Relaxed structures: P63/mmc NiAs(10-10) on Fddd TiSi2(111)

5 cells of NiAs(10-10) on 4 of TiSi2(111), with [0001] along [10-1]; the film is strained by +2.7% and −2.5% in the plane and +0.0% along its normal. The learned potential PET-MAD placed the film on the substrate, for up to three pairs of terminations. DFT then relaxed up to 6 Å on each side of the interface, with the rest of the substrate held and the rest of the film rigid, and the same atoms of each slab alone.

The strained slab of P63/mmc NiAs(10-10) alone (40 As and 40 Ni atoms), relaxed in r2SCAN+rVV10:
80
Lattice="1.1995 4.729 0 -17.8264 4.729 0 0 0 25.6" pbc="T T F"
As -2.867 3.176 7.26
As -6.432 4.122 7.26
As -9.997 5.067 7.26
As -13.562 6.013 7.26
As -17.128 6.959 7.26
Ni -1.37 1.546 8.29
Ni -4.935 2.492 8.29
Ni -8.501 3.438 8.29
Ni -0.798 3.86 8.289
Ni -12.066 4.383 8.29
Ni -4.363 4.806 8.289
Ni -15.631 5.329 8.29
Ni -7.929 5.752 8.289
Ni -11.494 6.698 8.289
Ni -15.059 7.644 8.289
As -2.267 5.541 9.067
As -5.832 6.486 9.067
As -9.398 7.432 9.067
As -12.963 8.378 9.067
As -16.528 9.324 9.067
As -1.083 2.703 10.317
As -4.649 3.649 10.317
As -8.214 4.595 10.317
As -11.779 5.541 10.317
As -15.345 6.487 10.317
Ni -3.167 1.988 11.267
Ni -6.732 2.934 11.267
Ni -10.298 3.879 11.267
Ni -2.565 4.365 11.267
Ni -13.863 4.825 11.267
Ni -6.13 5.31 11.267
Ni -17.428 5.771 11.267
Ni -9.695 6.256 11.267
Ni -13.261 7.202 11.267
Ni -16.826 8.148 11.267
As -0.484 5.068 12.264
As -4.049 6.013 12.264
As -7.614 6.959 12.264
As -11.18 7.905 12.264
As -14.745 8.851 12.264
As -2.866 3.177 13.332
As -6.431 4.122 13.332
As -9.996 5.068 13.332
As -13.562 6.014 13.332
As -17.127 6.96 13.332
Ni -1.38 1.526 14.339
Ni -4.945 2.471 14.339
Ni -8.51 3.417 14.339
Ni -0.787 3.881 14.339
Ni -12.075 4.363 14.339
Ni -4.352 4.827 14.339
Ni -15.641 5.309 14.339
Ni -7.917 5.773 14.339
Ni -11.482 6.719 14.339
Ni -15.048 7.665 14.339
As -2.266 5.541 15.294
As -5.831 6.487 15.294
As -9.396 7.433 15.294
As -12.961 8.378 15.294
As -16.527 9.324 15.294
As -1.084 2.703 16.521
As -4.649 3.649 16.521
As -8.215 4.595 16.521
As -11.78 5.541 16.521
As -15.345 6.487 16.521
Ni -3.179 1.966 17.302
Ni -6.744 2.912 17.302
Ni -10.31 3.857 17.302
Ni -2.554 4.384 17.299
Ni -13.875 4.803 17.302
Ni -6.119 5.329 17.299
Ni -17.44 5.749 17.302
Ni -9.684 6.275 17.299
Ni -13.249 7.221 17.299
Ni -16.815 8.167 17.299
As -0.484 5.066 18.323
As -4.049 6.011 18.323
As -7.614 6.957 18.323
As -11.18 7.903 18.323
As -14.745 8.849 18.323
